Relaxed crystal structures

Rb2NaScCl6 (Fm-3m), relaxed in r2SCAN+rVV10:
{"group": "Fm-3m", "cell": {"a": 10.274}, "sites": [["Rb", "8c", 0.25, 0.25, 0.25], ["Na", "4a", 0, 0, 0], ["Sc", "4b", 0.5, 0.5, 0.5], ["Cl", "24e", 0.2595, 0, 0]]}

RbNaH2 (R-3m), relaxed in r2SCAN+rVV10:
{"group": "R-3m", "cell": {"a": 3.748, "c": 19.155}, "sites": [["Rb", "3a", 0, 0, 0], ["Na", "3b", 0, 0, 0.5], ["H", "6c", 0, 0, 0.2357]]}

RbNaHF (P4/nmm), relaxed in r2SCAN+rVV10:
{"group": "P4/nmm", "origin": 2, "cell": {"a": 4.251, "c": 8.307}, "sites": [["F", "2a", 0.75, 0.25, 0], ["Na", "2c", 0.25, 0.25, 0.0814], ["H", "2c", 0.25, 0.25, 0.3454], ["Rb", "2c", 0.25, 0.25, 0.6889]]}

RbNaH2 (P4/nmm), relaxed in r2SCAN+rVV10:
{"group": "P4/nmm", "origin": 2, "cell": {"a": 4.336, "c": 8.554}, "sites": [["H", "2a", 0.75, 0.25, 0], ["Na", "2c", 0.25, 0.25, 0.0842], ["H", "2c", 0.25, 0.25, 0.3445], ["Rb", "2c", 0.25, 0.25, 0.6793]]}

RbNa2H2F (I-4m2), relaxed in r2SCAN+rVV10:
{"group": "I-4m2", "cell": {"a": 4.296, "c": 11.386}, "sites": [["Rb", "2a", 0, 0, 0], ["H", "2b", 0, 0, 0.5], ["Na", "4e", 0, 0, 0.3069], ["H", "2c", 0, 0.5, 0.25], ["F", "2d", 0, 0.5, 0.75]]}

RbNaSn2F6 (R-3), relaxed in r2SCAN+rVV10:
{"group": "R-3", "cell": {"a": 6.121, "c": 17.666}, "sites": [["Rb", "3a", 0, 0, 0], ["Na", "3b", 0, 0, 0.5], ["Sn", "6c", 0, 0, 0.2839], ["F", "18f", 0.2765, -0.0209, 0.2276]]}

RbNaBr2 (R-3m), relaxed in r2SCAN:
{"group": "R-3m", "cell": {"a": 4.503, "c": 22.757}, "sites": [["Rb", "3a", 0, 0, 0], ["Na", "3b", 0, 0, 0.5], ["Br", "6c", 0, 0, 0.2374]]}

RbKNa2Br4 (R-3m), relaxed in r2SCAN+rVV10:
{"group": "R-3m", "cell": {"a": 4.411, "c": 44.361}, "sites": [["Rb", "3a", 0, 0, 0], ["K", "3b", 0, 0, 0.5], ["Na", "6c", 0, 0, 0.2478], ["Br", "6c", 0, 0, 0.3827], ["Br", "6c", 0, 0, 0.1218]]}
